Relaxed structures from a DFT study of these cases:
- Al on Ga's site with added H near the interface of amorphous HfO2 on amorphous InGaZnO4
- Al on Ga's site near the interface of amorphous HfO2 on amorphous InGaZnO4

They can include metastable forms and reference structures, such as a clean host or a free molecule. Learned potentials proposed many of the starting structures, and made any amorphous part.

A periodic cell (Ga20HHf40In20O160Zn20, charge +1), relaxed in r2SCAN:
261
Lattice="11 0 0 0 11 0 0 0 26.3517" pbc="T T T"
O 7.851 1.077 0.063
O 6.031 8.378 0.126
In 1.737 9.307 0.231
O 5.215 0.026 0.422
Ga 0.817 4.346 0.718
O 4.256 5.367 0.735
O 3.436 8.216 0.702
Zn 5.381 1.947 0.942
In 9.541 2.15 0.893
O 10.363 5.621 0.903
O 0.212 7.976 1.107
O 7.614 9.791 1.541
Zn 6.984 7.511 1.606
O 7.167 5.43 1.737
In 4.851 9.573 1.839
In 9.701 9.585 1.849
O 0.767 10.306 1.845
In 1.908 1.054 1.891
O 0.693 2.784 1.935
Zn 3.471 3.98 1.872
Zn 7.311 0.601 2.119
O 3.709 2.121 2.072
O 1.762 5.284 2.108
Ga 8.979 5.529 2.271
O 8.795 7.485 2.303
O 6.651 2.422 2.369
In 3.599 6.657 2.416
Ga 0.607 6.769 2.454
O 9.287 0.831 2.642
O 9.235 3.667 2.62
O 5.381 7.763 2.821
O 3.216 10.471 2.843
Zn 6.23 4.204 2.99
O 1.929 7.829 3.158
O 5.832 10.899 3.395
O 4.444 4.715 3.483
O 10.433 5.935 3.645
Ga 1.603 9.646 3.57
Zn 4.243 1.044 3.68
In 0.172 3.845 3.682
Zn 8.208 2.484 3.878
O 10.376 9.32 3.917
O 1.254 0.671 4.098
O 7.696 6.034 4.54
In 9.161 7.64 4.521
In 10.216 0.399 4.595
In 5.849 7.251 4.807
Ga 6.843 10.43 4.827
O 3.724 6.769 4.851
O 6.798 3.329 5.006
O 7.346 8.718 4.989
O 10.228 2.666 5.136
O 1.681 4.375 5.053
O 8.18 0.722 5.222
O 3.723 1.929 5.34
O 2.101 9.445 5.412
In 3.753 4.685 5.484
H 1.181 4.774 5.791
Ga 7.311 4.851 5.9
Ga 3.009 7.964 6.022
In 2.055 0.649 6.081
Zn 5.45 2.182 6.057
O 5.934 0.129 6.285
O 5.678 5.629 6.31
O 9.951 7.543 6.472
O 10.995 10.758 6.486
O 4.77 8.45 6.642
Zn 0.436 8.813 6.763
Ga 10.64 3.057 6.903
Ga 7.757 0.993 7.083
O 0.142 4.79 7.331
O 1.855 7.404 7.318
O 8.4 4.893 7.387
Ga 4.886 10.121 7.43
O 3.353 4.505 7.536
O 1.022 1.95 7.579
Ga 9.816 6.112 7.569
O 9.219 2.175 7.744
O 6.491 2.266 7.681
Zn 5.541 6.962 7.736
O 3.164 10.739 7.681
O 8.475 10.595 8.038
Zn 1.821 5.623 8.108
In 10.419 0.388 8.431
O 7.195 7.271 8.672
O 0.623 9.519 8.809
In 7.821 3.47 8.923
O 5.768 10.403 8.989
Zn 2.03 2.279 9.156
Ga 4.242 4.513 9.236
In 7.574 9.192 9.242
Ga 2.399 10.002 9.236
O 4.514 6.43 9.259
O 10.299 6.66 9.314
Zn 5.509 1.369 9.422
O 3.948 2.663 9.532
O 6.121 4.473 9.988
O 3.657 8.899 9.98
O 2.397 5.39 10.085
Ga 10.919 8.33 10.062
O 2.15 0.468 10.262
O 7.181 1.952 10.263
O 10.102 0.914 10.393
Ga 3.162 7.132 10.541
O 9.056 3.959 10.568
In 6.34 6.595 10.551
O 9.29 9.02 10.58
Ga 9.65 5.688 10.768
O 1.352 2.75 10.937
O 1.41 7.9 11.069
O 6.499 8.777 11.074
Ga 4.92 9.821 11.111
O 5.057 0.648 11.278
In 8.32 0.646 11.355
Zn 0.655 0.603 11.555
In 3.395 1.831 11.563
Ga 1.71 4.405 11.626
O 8.196 6.426 11.601
Zn 6.754 3.323 11.695
O 0.014 5.217 11.902
O 4.55 6.74 11.869
O 3.502 3.917 12.119
In 9.872 3.226 12.444
In 8.593 8.436 12.537
O 0.291 9.944 12.56
O 4.232 9.399 12.788
O 7.932 2.16 12.878
Ga 4.466 5.223 12.881
Ga 1.063 8.32 12.962
O 8.097 10.493 13.02
O 6.189 4.52 13.129
O 10.784 1.548 13.185
O 2.653 1.006 13.317
O 2.02 6.689 13.448
O 10.397 7.476 13.353
Zn 5.524 8.246 13.501
O 1.184 3.907 13.581
Zn 7.767 5.775 13.694
O 7.224 7.608 13.823
Zn 10.271 10.712 13.946
O 9.396 4.596 13.977
Hf 0.231 5.716 14.124
Zn 3.279 10.314 14.155
Hf 1.437 2.114 14.459
Hf 7.431 0.969 14.625
O 4.263 5.515 14.709
O 1.85 8.851 14.744
O 5.662 2.259 15.065
Hf 2.99 7.129 15.272
O 4.715 8.208 15.331
Hf 5.673 4.237 15.396
O 8.978 10.886 15.39
O 0.675 0.314 15.52
O 8.439 2.359 15.714
O 7.351 5.193 15.654
O 6.1 10.831 15.724
O 2.885 2.618 15.838
O 1.652 5.648 15.836
O 0.101 2.8 15.924
O 10.202 6.015 15.905
O 3.36 10.727 16.058
Hf 9.187 4.272 16.192
Hf 4.523 1.265 16.514
Hf 10.011 1.163 16.575
Hf 1.301 9.73 16.712
Hf 5.834 9.048 16.78
O 7.508 8.049 16.938
O 2.395 7.851 17.143
O 10.797 8.26 17.141
O 5.387 4.294 17.335
Hf 0.593 6.409 17.447
Hf 1.76 3.358 17.467
O 10.877 4.342 17.653
O 10.465 10.605 17.836
O 5.077 7.411 17.922
O 5.843 1.473 18.036
O 8.302 4.639 17.961
Hf 9.034 8.758 18.147
Hf 6.737 6.12 18.158
O 9.326 2.003 18.293
O 3.463 2.286 18.258
O 2.247 10.261 18.348
O 5.093 9.925 18.533
O 1.022 1.97 18.635
O 2.101 5.146 18.563
O 7.949 10.407 18.57
Hf 3.53 8.5 19.006
Hf 5.205 3.221 19.139
O 8.098 7.196 19.215
Hf 9.811 3.812 19.308
O 10.58 6.122 19.332
Hf 9.644 0.449 19.636
Hf 6.296 0.256 19.744
Hf 2.539 0.849 19.665
O 5.84 5.296 19.717
O 1.657 7.773 19.703
O 9.966 8.883 19.997
O 6.831 2.516 20.155
O 4.543 1.283 20.371
Hf 1.375 5.765 20.384
O 0.481 0.17 20.611
O 8.625 4.81 20.562
O 2.969 9.931 20.621
O 0.418 4.031 20.73
O 4.256 7.609 20.667
O 9.67 2.223 20.753
O 4.138 3.843 20.772
O 8.093 0.172 20.932
Hf 9.248 6.732 20.925
Hf 0.781 9.121 21.048
O 2.248 1.996 21.374
O 5.961 9.935 21.452
Hf 4.664 5.724 21.576
Hf 7.511 3.558 21.722
O 0.158 7.019 21.779
Hf 0.359 2.236 21.866
O 7.866 7.829 21.897
O 2.544 5.936 22.007
Hf 4.159 9.24 22.233
Hf 4.104 2.346 22.292
O 6.485 5.214 22.326
Hf 7.872 9.79 22.408
O 2.068 8.679 22.618
O 10.045 9.546 22.581
O 3.99 0.245 22.835
O 6.14 2.431 22.859
O 8.929 5.677 22.893
O 5.055 7.394 23.117
O 8.707 2.898 23.225
O 4.138 4.302 23.193
O 0.595 0.815 23.455
O 0.401 3.399 23.518
Hf 1.528 6.952 23.468
Hf 7.21 6.731 23.589
O 8.501 0.121 24.022
O 7.202 8.774 24.136
O 3.25 2.169 24.302
Hf 9.676 4.42 24.319
Hf 10.385 10.413 24.374
O 6.108 0.32 24.538
Hf 7.305 2 24.548
O 3.943 9.296 24.505
O 0.072 6.025 24.611
Hf 4.114 0.285 24.849
O 2.949 6.333 24.797
O 0.598 8.629 24.89
Hf 1.174 2.065 25
O 5.78 5.846 24.999
Hf 4.007 4.32 25.15
O 8.427 6.377 25.3
Hf 4.543 7.505 25.282
O 8.21 3.63 25.57
O 5.572 3.032 25.685
Hf 7.232 10.04 25.8
O 10.778 0.813 25.922
O 10.717 3.357 25.907
Hf 10.123 7.284 25.87
O 9.281 9.264 25.914
O 2.375 0.374 26.091
O 2.257 3.671 26.079
Zn 6.869 4.845 26.275

A periodic cell (Ga20HHf40In20O160Zn20, charge -1), relaxed in r2SCAN:
261
Lattice="11 0 0 0 11 0 0 0 26.3517" pbc="T T T"
O 7.902 1.069 0.058
O 6.086 8.38 0.078
In 1.738 9.304 0.232
O 5.224 0.058 0.446
O 4.377 5.709 0.441
Ga 0.868 4.322 0.698
O 3.46 8.268 0.664
In 9.598 2.123 0.92
O 10.389 5.587 0.89
Zn 5.297 2 0.983
O 0.219 7.952 1.103
O 7.638 9.782 1.521
Zn 7.019 7.494 1.576
O 7.2 5.407 1.711
In 4.871 9.566 1.822
O 0.752 10.283 1.832
In 1.897 1.026 1.914
O 0.701 2.781 1.911
In 9.706 9.552 1.867
O 1.851 5.325 1.986
Zn 7.304 0.603 2.09
O 3.7 2.103 2.147
In 3.658 6.625 2.23
Ga 9.013 5.491 2.256
O 8.816 7.449 2.314
O 6.642 2.424 2.378
Ga 0.652 6.738 2.445
O 9.287 0.801 2.64
O 9.249 3.637 2.659
O 5.422 7.757 2.748
Zn 3.048 3.757 2.798
O 3.205 10.422 2.818
Zn 6.188 4.212 2.947
O 1.973 7.812 3.099
O 4.492 4.927 3.449
O 5.864 10.856 3.401
O 10.48 5.899 3.638
Ga 1.601 9.6 3.57
Zn 4.23 0.911 3.711
In 0.168 3.805 3.775
Zn 8.158 2.489 3.9
O 10.372 9.285 3.929
O 1.213 0.628 4.076
O 2.09 3.696 4.466
In 9.18 7.596 4.541
In 10.194 0.379 4.603
O 7.691 6.02 4.564
In 5.848 7.262 4.753
O 3.767 7.003 4.861
Ga 6.858 10.419 4.858
O 6.735 3.323 5.02
O 7.368 8.704 4.978
O 8.175 0.741 5.224
O 10.189 2.671 5.208
O 3.773 1.605 5.418
O 2.053 9.467 5.415
In 3.46 4.968 5.492
H 1.736 5.819 5.795
Ga 7.199 4.857 5.911
In 2.001 0.653 6.088
Zn 5.386 2.237 6.084
Ga 3.042 8.091 6.123
O 5.579 5.665 6.289
O 6.014 0.114 6.356
O 9.963 7.523 6.508
O 10.952 10.772 6.51
O 4.803 8.533 6.722
Zn 0.416 8.84 6.822
Ga 10.591 3.089 6.964
Ga 7.703 1.013 7.101
O 8.252 4.94 7.425
Zn 1.69 5.717 7.508
Ga 4.866 10.2 7.482
O 0.968 1.962 7.627
O 3.269 4.508 7.597
O 10.954 4.78 7.558
O 1.949 7.682 7.555
O 6.429 2.296 7.707
Ga 9.668 6.146 7.658
Zn 5.525 6.981 7.73
O 3.116 10.738 7.711
O 9.149 2.2 7.776
O 8.44 10.63 8.084
In 10.377 0.442 8.461
O 7.193 7.295 8.677
In 7.753 3.5 8.944
O 0.531 9.6 8.882
O 5.719 10.448 9.069
Zn 1.999 2.305 9.192
Ga 2.349 9.977 9.244
Ga 4.09 4.577 9.294
O 4.508 6.476 9.273
In 7.526 9.219 9.263
O 10.171 6.75 9.378
Zn 5.469 1.425 9.467
O 3.909 2.689 9.599
O 3.615 8.914 10.038
O 6.066 4.484 10.066
Ga 10.851 8.388 10.112
O 2.146 0.463 10.283
O 7.163 1.961 10.276
O 2.524 5.361 10.315
O 10.081 0.992 10.435
In 6.319 6.596 10.548
O 8.984 3.994 10.608
Ga 3.137 7.141 10.553
O 9.224 9.113 10.636
Ga 9.624 5.708 10.812
O 1.34 2.75 11.005
O 1.354 7.905 11.079
O 6.462 8.774 11.097
Ga 4.895 9.849 11.117
In 8.294 0.643 11.357
O 5.072 0.669 11.351
Zn 0.646 0.621 11.565
In 3.383 1.81 11.595
O 8.164 6.453 11.641
Zn 6.758 3.35 11.71
Ga 1.73 4.391 11.731
O 10.986 5.2 11.929
O 4.569 6.745 11.928
O 3.49 3.813 12.341
In 9.86 3.225 12.439
In 8.53 8.455 12.562
O 0.263 9.951 12.558
O 4.2 9.401 12.788
O 7.92 2.167 12.888
Ga 4.474 5.199 12.887
Ga 1.035 8.324 12.96
O 8.04 10.512 13.036
O 10.759 1.555 13.221
O 6.205 4.524 13.182
O 2.607 0.971 13.336
O 10.36 7.491 13.366
Zn 5.468 8.184 13.45
O 1.986 6.685 13.451
O 1.134 3.917 13.63
Zn 7.752 5.8 13.727
O 7.189 7.626 13.875
Zn 10.258 10.713 13.949
O 9.362 4.596 13.999
Hf 0.191 5.731 14.136
Zn 3.27 10.3 14.165
Hf 1.424 2.11 14.466
Hf 7.412 0.967 14.615
O 4.257 5.518 14.728
O 1.828 8.846 14.744
O 5.65 2.249 15.065
Hf 2.974 7.12 15.261
O 4.689 8.21 15.312
Hf 5.664 4.231 15.394
O 8.96 10.873 15.387
O 0.666 0.306 15.523
O 8.425 2.352 15.718
O 7.329 5.212 15.719
O 6.086 10.826 15.723
O 2.874 2.603 15.849
O 1.631 5.649 15.833
O 0.091 2.777 15.945
O 10.18 6.014 15.927
O 3.35 10.72 16.067
Hf 9.182 4.257 16.201
Hf 4.523 1.254 16.519
Hf 9.995 1.145 16.569
Hf 5.832 9.027 16.75
Hf 1.305 9.727 16.712
O 7.515 8.048 16.917
O 2.4 7.843 17.137
O 10.803 8.253 17.132
O 5.365 4.253 17.332
Hf 1.76 3.339 17.478
Hf 0.598 6.405 17.45
O 10.884 4.332 17.652
O 10.479 10.595 17.823
O 5.09 7.388 17.898
O 5.851 1.456 18.033
O 8.308 4.592 17.975
Hf 6.747 6.089 18.123
Hf 9.036 8.743 18.131
O 9.33 1.974 18.297
O 3.467 2.261 18.264
O 2.249 10.252 18.352
O 5.106 9.905 18.511
O 2.115 5.13 18.554
O 7.963 10.395 18.56
O 1.024 1.974 18.669
Hf 3.549 8.485 19
Hf 5.215 3.201 19.146
O 8.119 7.163 19.181
Hf 9.832 3.773 19.305
O 10.592 6.113 19.321
Hf 9.669 0.417 19.636
Hf 6.311 0.236 19.738
Hf 2.561 0.829 19.678
O 5.846 5.274 19.685
O 1.667 7.758 19.682
O 9.977 8.902 19.973
O 6.846 2.49 20.153
O 4.562 1.258 20.369
Hf 1.392 5.753 20.375
O 0.512 0.151 20.606
O 8.647 4.772 20.551
O 4.27 7.579 20.646
O 3.003 9.91 20.609
O 0.434 4.022 20.724
O 9.696 2.194 20.754
O 4.165 3.817 20.786
O 8.11 0.165 20.919
Hf 9.262 6.692 20.906
Hf 0.798 9.106 21.032
O 2.275 1.978 21.382
O 5.987 9.909 21.431
Hf 4.684 5.707 21.581
Hf 7.534 3.525 21.723
O 0.169 7.011 21.749
O 7.896 7.82 21.845
Hf 0.384 2.225 21.867
O 2.559 5.922 21.983
Hf 4.189 9.208 22.246
Hf 4.13 2.32 22.317
O 6.522 5.193 22.277
Hf 7.906 9.768 22.385
O 2.086 8.675 22.595
O 10.074 9.536 22.561
O 4.038 0.208 22.832
O 6.166 2.412 22.868
O 8.965 5.66 22.866
O 5.098 7.371 23.081
O 8.73 2.882 23.23
O 4.159 4.275 23.209
O 0.614 0.8 23.441
O 0.421 3.387 23.507
Hf 1.537 6.951 23.451
Hf 7.249 6.72 23.559
O 8.525 0.113 24.005
O 7.263 8.763 24.102
O 3.265 2.102 24.285
Hf 9.694 4.41 24.326
Hf 10.404 10.403 24.367
O 3.973 9.251 24.499
O 6.132 0.309 24.556
Hf 7.329 1.992 24.569
O 0.099 6.008 24.599
O 2.959 6.328 24.696
Hf 4.133 0.226 24.861
O 5.891 5.822 24.883
O 0.62 8.615 24.873
Hf 1.208 2.048 24.993
Hf 4.013 4.341 25.177
O 8.478 6.362 25.27
Hf 4.588 7.407 25.324
O 8.218 3.632 25.557
O 5.574 3.053 25.722
Hf 7.274 10.024 25.784
O 10.809 0.786 25.907
O 10.729 3.331 25.895
Hf 10.155 7.267 25.86
O 9.308 9.246 25.896
O 2.262 3.679 25.997
O 2.394 0.366 26.1
Zn 6.858 4.835 26.256

A periodic cell (Ga20HHf40In20O160Zn20, charge -1), relaxed in r2SCAN:
261
Lattice="11 0 0 0 11 0 0 0 26.3517" pbc="T T T"
O 6.09 8.372 0.097
In 1.753 9.311 0.227
O 5.201 0.054 0.433
O 4.41 5.712 0.417
Ga 0.915 4.349 0.716
O 3.476 8.273 0.664
In 9.446 2.206 0.834
O 10.413 5.62 0.853
Zn 5.267 2.011 0.964
O 0.23 7.986 1.102
O 7.641 9.801 1.523
Zn 7.006 7.502 1.611
O 7.227 5.439 1.704
In 4.867 9.581 1.843
In 9.718 9.583 1.838
O 0.777 10.312 1.829
In 1.94 1.043 1.926
O 1.879 5.419 1.946
O 0.953 2.91 2.034
Zn 7.278 0.599 2.081
O 6.771 2.465 2.12
O 3.741 2.137 2.211
Ga 9.048 5.539 2.219
In 3.694 6.596 2.221
O 8.826 7.485 2.283
Ga 0.692 6.799 2.455
O 9.29 0.897 2.618
O 9.358 3.688 2.566
O 5.401 7.773 2.801
Zn 2.961 3.764 2.876
Zn 6.248 4.182 2.936
O 3.238 10.457 2.857
O 2.029 7.847 3.107
O 4.514 4.886 3.409
O 5.872 10.916 3.425
O 10.498 5.96 3.625
Ga 1.635 9.622 3.57
Zn 8.256 2.465 3.746
Zn 4.268 0.976 3.774
In 0.168 3.884 3.798
O 10.359 9.321 3.901
O 1.245 0.603 4.092
In 9.155 7.655 4.526
In 10.218 0.395 4.585
O 2.054 4.046 4.601
O 7.719 6.1 4.619
O 6.915 3.444 4.673
In 5.861 7.234 4.793
Ga 6.837 10.456 4.9
O 3.738 6.851 4.964
O 7.334 8.74 4.981
O 8.208 0.721 5.204
O 10.288 2.647 5.197
O 3.691 1.693 5.439
O 2.043 9.395 5.424
In 3.736 4.822 5.531
Ga 7.304 4.742 5.859
In 2.009 0.577 6.117
Ga 3.058 8.04 6.155
O 5.682 5.563 6.314
O 6.018 0.1 6.441
O 9.981 7.564 6.478
O 10.965 10.765 6.509
Zn 5.032 1.988 6.71
O 4.835 8.468 6.72
Zn 0.451 8.82 6.781
Ga 10.721 3.07 6.943
Ga 7.794 1.123 7.016
O 6.732 2.651 7.267
O 0.143 4.794 7.411
O 8.398 4.952 7.357
O 1.882 7.446 7.43
O 1.058 1.927 7.647
O 3.349 4.476 7.586
Ga 9.82 6.121 7.553
Ga 4.889 10.126 7.555
Zn 5.591 6.917 7.721
O 3.068 10.464 7.661
O 9.289 2.216 7.792
H 4.446 1.334 8.119
Zn 1.808 5.617 8.057
O 8.409 10.711 8.086
In 10.384 0.415 8.457
O 7.203 7.272 8.707
In 7.812 3.537 8.863
O 0.563 9.552 8.861
Zn 1.989 2.34 9.248
In 7.583 9.201 9.232
O 5.735 10.287 9.159
Ga 4.186 4.602 9.302
O 4.493 6.494 9.265
O 10.24 6.67 9.327
Ga 2.342 10.004 9.301
Zn 5.347 1.379 9.489
O 3.82 2.852 9.805
O 6.1 4.53 10.007
O 7.078 1.975 10.099
O 2.384 5.424 10.141
Ga 10.872 8.325 10.068
O 3.59 8.924 10.088
O 2.14 0.515 10.295
O 10.038 0.936 10.431
O 8.944 3.981 10.613
In 6.305 6.638 10.57
Ga 3.116 7.162 10.568
O 9.255 9.028 10.588
Ga 9.584 5.707 10.776
O 1.204 2.788 11.014
O 1.347 7.9 11.092
Ga 4.943 9.843 11.103
O 6.515 8.759 11.151
O 5.039 0.691 11.339
In 8.195 0.714 11.28
Zn 0.603 0.629 11.566
Zn 6.782 3.434 11.627
O 8.151 6.441 11.641
In 3.364 1.867 11.67
Ga 1.657 4.445 11.656
O 10.956 5.258 11.911
O 4.508 6.751 11.894
O 3.363 3.929 12.331
In 9.878 3.238 12.437
In 8.511 8.471 12.523
O 0.259 9.961 12.557
O 7.859 2.209 12.806
O 4.252 9.45 12.8
Ga 4.423 5.245 12.911
Ga 1.005 8.331 12.968
O 8.026 10.553 12.966
O 6.152 4.554 13.146
O 10.705 1.538 13.225
O 2.579 0.998 13.357
O 10.334 7.513 13.381
O 1.967 6.689 13.45
Zn 5.507 8.266 13.506
O 1.023 3.903 13.63
Zn 7.735 5.809 13.725
O 7.204 7.643 13.88
Zn 10.182 10.704 13.905
O 9.329 4.606 13.986
Hf 0.162 5.745 14.137
Zn 3.256 10.31 14.159
Hf 1.351 2.111 14.483
Hf 7.358 0.977 14.567
O 4.245 5.542 14.748
O 1.822 8.861 14.734
O 5.596 2.256 15.023
Hf 2.956 7.138 15.266
O 4.671 8.235 15.329
O 8.89 10.862 15.349
Hf 5.652 4.236 15.381
O 0.61 0.307 15.517
O 8.362 2.349 15.681
O 7.311 5.216 15.711
O 6.051 10.835 15.693
O 2.814 2.615 15.847
O 1.607 5.667 15.822
O 10.153 6.008 15.929
O 0.009 2.766 15.95
O 3.307 10.746 16.061
Hf 9.168 4.244 16.192
Hf 9.923 1.12 16.546
Hf 4.489 1.272 16.504
Hf 1.279 9.74 16.706
Hf 5.829 9.041 16.766
O 7.5 8.036 16.915
O 2.381 7.852 17.134
O 10.785 8.253 17.12
O 5.336 4.229 17.31
Hf 0.58 6.408 17.448
Hf 1.738 3.339 17.494
O 10.872 4.335 17.649
O 10.451 10.593 17.804
O 5.082 7.393 17.892
O 5.824 1.45 18.013
O 8.293 4.58 17.962
Hf 6.745 6.093 18.11
Hf 9.021 8.738 18.127
O 9.305 1.964 18.288
O 3.442 2.257 18.256
O 2.218 10.258 18.347
O 2.101 5.133 18.549
O 5.083 9.907 18.51
O 7.934 10.388 18.531
O 0.997 1.992 18.699
Hf 3.53 8.485 18.997
Hf 5.202 3.197 19.135
O 8.114 7.155 19.178
Hf 9.822 3.755 19.296
O 10.579 6.118 19.316
Hf 9.665 0.405 19.631
Hf 6.298 0.238 19.73
Hf 2.544 0.827 19.679
O 5.834 5.268 19.662
O 1.651 7.757 19.677
O 9.964 8.939 19.957
O 6.833 2.477 20.135
O 4.545 1.256 20.358
Hf 1.381 5.755 20.374
O 8.63 4.754 20.532
O 0.505 0.154 20.606
O 4.257 7.574 20.635
O 2.995 9.907 20.598
O 0.412 4.028 20.728
O 9.677 2.187 20.762
O 4.151 3.816 20.771
O 8.101 0.152 20.898
Hf 9.257 6.661 20.907
Hf 0.779 9.108 21.036
O 2.259 1.985 21.376
O 5.982 9.903 21.421
Hf 4.679 5.702 21.568
Hf 7.527 3.508 21.715
O 0.161 7.01 21.742
O 7.902 7.805 21.834
Hf 0.372 2.226 21.871
O 2.553 5.919 21.978
Hf 4.183 9.202 22.238
Hf 4.114 2.315 22.306
O 6.521 5.182 22.256
Hf 7.903 9.757 22.371
O 10.086 9.526 22.548
O 2.083 8.674 22.586
O 4.02 0.198 22.817
O 6.148 2.388 22.833
O 8.97 5.634 22.853
O 5.1 7.361 23.069
O 4.158 4.274 23.192
O 8.683 2.907 23.267
O 0.613 0.803 23.439
Hf 1.542 6.953 23.45
O 0.384 3.381 23.521
Hf 7.256 6.703 23.545
O 8.519 0.094 23.956
O 7.261 8.739 24.092
O 3.254 2.094 24.266
Hf 9.692 4.419 24.355
Hf 10.393 10.411 24.359
O 6.117 0.28 24.524
O 3.967 9.243 24.492
Hf 7.279 1.983 24.564
O 0.102 6.014 24.582
O 2.969 6.332 24.689
Hf 4.122 0.221 24.847
O 5.912 5.808 24.869
O 0.624 8.622 24.873
Hf 1.201 2.048 25.005
Hf 4.023 4.345 25.159
O 8.502 6.32 25.248
Hf 4.604 7.405 25.321
O 8.254 3.577 25.642
O 5.577 3.029 25.662
Hf 7.264 10.009 25.771
O 10.776 0.806 25.894
O 10.77 3.341 25.948
Hf 10.166 7.271 25.858
O 9.299 9.242 25.885
O 2.28 3.687 25.976
O 2.388 0.387 26.101
O 7.888 1.004 26.332
Zn 6.874 4.835 26.265
